Relaxed structures: In0.4375Ga0.5625As/Al0.1875Ga0.8125As on GaAs(001)

Each layer is strained to the substrate's lattice, and an alloy is one quasirandom cell.

A superlattice of the two layers (Al4As48Ga34In10), relaxed in r2SCAN:
96
Lattice="7.9917 0 0 0 7.9917 0 0 0 35.0426" pbc="T T T"
Ga 4.013 4.01 0.796
In 7.966 4.01 0.819
Ga 4.013 7.975 0.834
In 7.968 7.976 0.821
As 2.103 4.077 2.281
As 2.085 7.91 2.315
As 5.901 0.005 2.394
As 5.88 3.992 2.361
In 2.042 2.013 3.835
Ga 5.932 2.014 3.806
Ga 2.051 5.977 3.784
Ga 5.944 5.979 3.786
As 7.991 5.916 5.136
As 7.872 2.091 5.264
As 4.001 5.992 5.272
As 4.104 1.993 5.4
Ga 4.023 4.031 6.736
Ga 7.944 4.043 6.714
Ga 4.038 7.95 6.745
In 7.955 7.959 6.747
As 1.996 4.001 8.081
As 2.11 0.004 8.187
As 5.972 4.101 8.204
As 5.884 7.892 8.309
In 2.079 2.033 9.781
In 5.934 2.028 9.787
In 2.064 5.967 9.778
Ga 5.932 5.969 9.776
As 7.887 5.987 11.179
As 0.013 2.002 11.306
As 4.106 5.968 11.412
As 4.007 2.016 11.543
Ga 4.041 4.033 12.921
In 7.951 4.038 12.87
Ga 4.042 7.95 12.884
In 7.953 7.947 12.857
As 2.081 4.113 14.346
As 2.088 7.871 14.329
As 5.915 3.998 14.48
As 5.91 7.988 14.463
In 2.021 1.993 15.823
Ga 5.95 1.995 15.887
Ga 2.038 5.995 15.871
Ga 5.964 5.995 15.887
As 7.906 1.991 17.341
As 0.008 5.999 17.269
As 3.997 5.995 17.341
As 4.063 1.995 17.409
Ga 7.978 4.011 18.722
Al 7.977 7.975 18.73
Ga 4.008 4.01 18.774
Ga 4.008 7.976 18.78
As 1.987 3.997 20.152
As 6.004 4.014 20.18
As 1.985 7.989 20.154
As 6.006 7.971 20.183
Ga 1.995 1.997 21.572
Ga 5.997 1.998 21.576
Ga 1.994 5.993 21.578
Ga 5.996 5.993 21.612
As 0.002 1.997 22.999
As 3.995 1.999 22.994
As 0.008 5.993 23.013
As 3.988 5.992 23.008
Al 0.003 0.003 24.413
Ga 3.994 0.002 24.424
Al 0.003 3.992 24.412
Ga 3.994 3.993 24.424
As 1.992 0.001 25.836
As 6.001 0 25.833
As 1.993 3.994 25.833
As 6 3.995 25.83
Ga 1.995 2 27.252
Ga 5.998 2 27.252
Ga 1.995 5.991 27.252
Ga 5.998 5.991 27.253
As 0.003 1.997 28.683
As 3.995 1.998 28.652
As 0.002 5.994 28.687
As 3.996 5.993 28.656
Al 0.004 0.003 30.106
Ga 3.994 0.003 30.062
Ga 0.003 3.993 30.111
Ga 3.994 3.993 30.061
As 2.024 0.003 31.504
As 5.971 0.009 31.49
As 2.028 3.993 31.51
As 5.965 3.988 31.497
Ga 2.043 1.995 32.935
Ga 5.95 1.994 32.927
Ga 2.044 5.997 32.924
Ga 5.952 5.997 32.891
As 7.977 5.994 34.218
As 7.99 1.996 34.251
As 4 1.989 34.434
As 4.019 6.002 34.401
